Relaxed surfaces of CoFe3B4 (Amm2)

Miller indices refer to the conventional cell with roughly a = 5.8 Å, b = 2.9 Å, c = 7.5 Å. A slab's termination, or an adsorbate's site, needn't be the most stable one. Unless it was free, the lattice is the bulk crystal's, which may come from another functional.

A (211) slab (20 B, 5 Co and 15 Fe atoms, net moment 23.8 μB), relaxed in RPBE with the first 20 atoms held:
40
Lattice="4.0077 0 0 -1.8802 8.0672 0 0 0 22.9041" pbc="T T F"
B -0.013 0.085 5.871
B 1.06 4.167 5.905
Fe 0.985 2.042 6.092
Co 2.019 6.08 6.112
B 3.01 1.488 6.293
Fe 3.028 3.656 6.449
B 0.025 5.519 6.354
Fe 0.087 7.734 6.456
B -0.079 2.28 7.818
B 0.988 6.284 7.796
Fe 3.942 0.126 8.007
Co 0.973 4.161 8.032
Fe 1.961 1.715 8.403
Fe -0.983 5.772 8.425
B 2.979 3.615 8.554
B 0.051 7.644 8.559
B -0.039 4.446 9.837
B 2.905 0.429 9.852
Co -0.101 2.314 9.98
Fe 0.995 6.339 9.989
Fe -0.979 7.953 10.416
Fe 1.971 3.949 10.476
B 1.918 1.782 10.559
B -0.998 5.812 10.561
B 2.916 2.584 11.858
B -0.035 6.656 11.872
Co 2.835 0.46 11.996
Fe -0.048 4.497 12.047
Fe 0.901 2.073 12.413
Fe 1.969 6.084 12.373
B 1.984 3.946 12.611
B -1.013 7.998 12.607
Fe 2.874 2.562 13.985
Co -0.092 6.58 13.96
B 1.837 0.699 14.056
B 2.884 4.769 14.073
Fe 0.904 4.173 14.344
Fe 3.858 0.188 14.356
B 1.873 6.147 14.508
B 0.85 2.075 14.557

A (211) slab (20 B, 5 Co and 15 Fe atoms, net moment 23.9 μB), relaxed in RPBE with the first 20 atoms held:
40
Lattice="4.0077 0 0 -1.8802 8.0672 0 0 0 22.9041" pbc="T T F"
B 0.844 2.095 5.857
B 1.865 6.163 5.905
Fe 3.853 0.205 6.057
Fe 0.897 4.191 6.083
B 1.832 0.718 6.36
Fe 2.868 2.581 6.431
B 2.877 4.786 6.354
Co -0.099 6.6 6.452
B 1.968 3.966 7.816
B -1.011 8.012 7.807
Fe 0.897 2.09 7.997
Fe 1.959 6.098 8.034
Co 2.843 0.48 8.416
Fe -0.069 4.506 8.406
B -0.039 6.663 8.544
B 2.905 2.613 8.559
B 1.915 1.782 9.842
B -1.012 5.811 9.837
Fe 1.961 3.939 9.971
Fe -0.983 7.949 9.993
B 2.898 0.424 10.532
Co -0.104 2.298 10.466
Fe 0.987 6.318 10.452
B -0.053 4.443 10.564
B 2.961 3.654 11.87
B 0.051 7.677 11.852
Fe 1.948 1.737 12.04
Fe -0.994 5.815 11.993
Fe 3.936 0.163 12.391
Co 0.965 4.204 12.365
B -0.09 2.316 12.605
B 0.982 6.318 12.63
Fe 3.022 3.687 13.963
Fe 0.082 7.76 13.951
B 3.003 1.514 14.126
B 0.018 5.552 14.072
Fe 0.979 2.068 14.328
Co 2.013 6.105 14.31
B -0.018 0.11 14.536
B 1.053 4.195 14.505

A (211) slab with H added as an adsorbate (40 B, 10 Co, 30 Fe and 1 H atoms, net moment 47.3 μB), relaxed in RPBE with the first 40 atoms held:
81
Lattice="8.0153 0 0 -1.8802 8.0672 0 0 0 22.9041" pbc="T T F"
B 0.844 2.095 5.857
B 4.852 2.095 5.857
B 1.865 6.163 5.905
B 5.873 6.163 5.905
Fe 3.853 0.205 6.057
Fe 7.86 0.205 6.057
Fe 0.897 4.191 6.083
Fe 4.904 4.191 6.083
B 1.832 0.718 6.36
B 5.839 0.718 6.36
Fe 2.868 2.581 6.431
Fe 6.875 2.581 6.431
B 2.877 4.786 6.354
B 6.885 4.786 6.354
Co -0.099 6.6 6.452
Co 3.909 6.6 6.452
B 1.968 3.966 7.816
B 5.975 3.966 7.816
B -1.011 8.012 7.807
B 2.996 8.012 7.807
Fe 0.897 2.09 7.997
Fe 4.904 2.09 7.997
Fe 1.959 6.098 8.034
Fe 5.966 6.098 8.034
Co 2.843 0.48 8.416
Co 6.851 0.48 8.416
Fe -0.069 4.506 8.406
Fe 3.939 4.506 8.406
B -0.039 6.663 8.544
B 3.969 6.663 8.544
B 2.905 2.613 8.559
B 6.913 2.613 8.559
B 1.915 1.782 9.842
B 5.923 1.782 9.842
B -1.012 5.811 9.837
B 2.995 5.811 9.837
Fe 1.961 3.939 9.971
Fe 5.969 3.939 9.971
Fe -0.983 7.949 9.993
Fe 3.025 7.949 9.993
Fe 0.988 6.323 10.447
Fe 4.994 6.319 10.449
B 2.899 0.426 10.53
B 6.904 0.423 10.53
Co -0.107 2.299 10.463
Co 3.904 2.301 10.465
B -0.048 4.444 10.572
B 3.955 4.442 10.567
B 0.051 7.678 11.847
B 4.055 7.67 11.848
B 6.974 3.648 11.872
B 2.958 3.653 11.874
Fe 1.945 1.735 12.034
Fe 5.957 1.732 12.036
Fe -0.992 5.817 11.986
Fe 3.013 5.806 11.988
Fe 3.935 0.162 12.387
Fe 7.941 0.159 12.386
Co 0.953 4.188 12.408
Co 4.984 4.198 12.365
B -0.087 2.313 12.611
B 3.912 2.31 12.598
B 0.99 6.322 12.62
B 4.989 6.314 12.625
Fe 0.078 7.761 13.938
Fe 4.087 7.752 13.944
Fe 3.041 3.691 13.953
Fe 6.991 3.67 13.984
B 0.029 5.561 14.026
B 2.992 1.51 14.114
B 7.005 1.484 14.086
B 4.023 5.556 14.073
Fe 0.973 2.053 14.346
Fe 4.977 2.05 14.315
Co 2.017 6.12 14.311
Co 6.022 6.102 14.302
B -0.013 0.099 14.533
B 3.986 0.114 14.535
B 5.047 4.194 14.503
B 1.071 4.223 14.552
H 0.493 3.409 15.42

A (211) slab with CO added as an adsorbate (40 B, 1 C, 10 Co, 30 Fe and 1 O atoms, net moment 45.8 μB), relaxed in RPBE with the first 40 atoms held:
82
Lattice="8.0153 0 0 -1.8802 8.0672 0 0 0 22.9041" pbc="T T F"
B 0.844 2.095 5.857
B 4.852 2.095 5.857
B 1.865 6.163 5.905
B 5.873 6.163 5.905
Fe 3.853 0.205 6.057
Fe 7.86 0.205 6.057
Fe 0.897 4.191 6.083
Fe 4.904 4.191 6.083
B 1.832 0.718 6.36
B 5.839 0.718 6.36
Fe 2.868 2.581 6.431
Fe 6.875 2.581 6.431
B 2.877 4.786 6.354
B 6.885 4.786 6.354
Co -0.099 6.6 6.452
Co 3.909 6.6 6.452
B 1.968 3.966 7.816
B 5.975 3.966 7.816
B -1.011 8.012 7.807
B 2.996 8.012 7.807
Fe 0.897 2.09 7.997
Fe 4.904 2.09 7.997
Fe 1.959 6.098 8.034
Fe 5.966 6.098 8.034
Co 2.843 0.48 8.416
Co 6.851 0.48 8.416
Fe -0.069 4.506 8.406
Fe 3.939 4.506 8.406
B -0.039 6.663 8.544
B 3.969 6.663 8.544
B 2.905 2.613 8.559
B 6.913 2.613 8.559
B 1.915 1.782 9.842
B 5.923 1.782 9.842
B -1.012 5.811 9.837
B 2.995 5.811 9.837
Fe 1.961 3.939 9.971
Fe 5.969 3.939 9.971
Fe -0.983 7.949 9.993
Fe 3.025 7.949 9.993
B 2.895 0.429 10.537
B 6.907 0.427 10.534
Co -0.109 2.299 10.461
Co 3.902 2.296 10.469
Fe 0.987 6.321 10.451
Fe 4.994 6.318 10.451
B -0.054 4.44 10.559
B 3.953 4.439 10.563
B 2.959 3.645 11.869
B 6.979 3.644 11.868
B 0.055 7.675 11.853
B 4.061 7.676 11.85
Fe 1.946 1.732 12.043
Fe 5.964 1.733 12.047
Fe -0.992 5.814 11.99
Fe 3.017 5.812 11.991
Co 0.965 4.203 12.349
Fe 3.939 0.153 12.392
Fe 7.951 0.164 12.398
Co 4.977 4.217 12.352
B -0.059 2.32 12.628
B 3.905 2.302 12.607
B 0.989 6.301 12.63
B 4.989 6.316 12.629
Fe 3.034 3.682 13.941
Fe 7.008 3.677 13.937
Fe 0.083 7.703 13.941
Fe 4.086 7.747 13.952
B 2.947 1.508 14.144
B 7.014 1.508 14.088
B 0.028 5.518 14.073
B 4.019 5.539 14.074
Fe 4.966 2.039 14.319
Co 2.015 6.087 14.315
Co 6.018 6.08 14.309
B 3.975 0.102 14.527
B 7.99 0.094 14.536
Fe 0.963 2.008 14.493
B 1.048 4.134 14.47
B 5.054 4.175 14.492
C 0.992 2.069 16.266
O 0.997 2.105 17.425

A (211) slab (40 B, 10 Co and 30 Fe atoms, net moment 47.8 μB), relaxed in RPBE with the first 40 atoms held:
80
Lattice="8.0153 0 0 -1.8802 8.0672 0 0 0 22.9041" pbc="T T F"
B 0.844 2.095 5.857
B 4.852 2.095 5.857
B 1.865 6.163 5.905
B 5.873 6.163 5.905
Fe 3.853 0.205 6.057
Fe 7.86 0.205 6.057
Fe 0.897 4.191 6.083
Fe 4.904 4.191 6.083
B 1.832 0.718 6.36
B 5.839 0.718 6.36
Fe 2.868 2.581 6.431
Fe 6.875 2.581 6.431
B 2.877 4.786 6.354
B 6.885 4.786 6.354
Co -0.099 6.6 6.452
Co 3.909 6.6 6.452
B 1.968 3.966 7.816
B 5.975 3.966 7.816
B -1.011 8.012 7.807
B 2.996 8.012 7.807
Fe 0.897 2.09 7.997
Fe 4.904 2.09 7.997
Fe 1.959 6.098 8.034
Fe 5.966 6.098 8.034
Co 2.843 0.48 8.416
Co 6.851 0.48 8.416
Fe -0.069 4.506 8.406
Fe 3.939 4.506 8.406
B -0.039 6.663 8.544
B 3.969 6.663 8.544
B 2.905 2.613 8.559
B 6.913 2.613 8.559
B 1.915 1.782 9.842
B 5.923 1.782 9.842
B -1.012 5.811 9.837
B 2.995 5.811 9.837
Fe 1.961 3.939 9.971
Fe 5.969 3.939 9.971
Fe -0.983 7.949 9.993
Fe 3.025 7.949 9.993
B 2.898 0.424 10.532
B 6.905 0.424 10.531
Co -0.104 2.298 10.466
Co 3.904 2.298 10.466
Fe 0.987 6.318 10.453
Fe 4.994 6.318 10.453
B -0.053 4.442 10.564
B 3.954 4.442 10.564
B 2.961 3.654 11.87
B 6.969 3.653 11.87
B 0.05 7.677 11.853
B 4.058 7.676 11.853
Fe 1.948 1.736 12.038
Fe 5.956 1.736 12.039
Fe -0.994 5.815 11.993
Fe 3.014 5.815 11.993
Fe 3.936 0.163 12.392
Fe 7.943 0.163 12.392
Co 0.965 4.206 12.362
Co 4.972 4.205 12.364
B -0.089 2.315 12.605
B 3.917 2.315 12.604
B 0.982 6.318 12.63
B 4.989 6.319 12.631
Fe 3.022 3.685 13.962
Fe 7.031 3.684 13.962
Fe 0.081 7.758 13.951
Fe 4.089 7.759 13.953
B 3.003 1.512 14.123
B 7.011 1.513 14.128
B 0.018 5.549 14.07
B 4.026 5.55 14.073
Fe 0.978 2.065 14.329
Fe 4.986 2.065 14.327
Co 2.012 6.103 14.309
Co 6.02 6.102 14.309
B -0.018 0.108 14.536
B 3.988 0.109 14.536
B 1.051 4.192 14.505
B 5.06 4.192 14.504
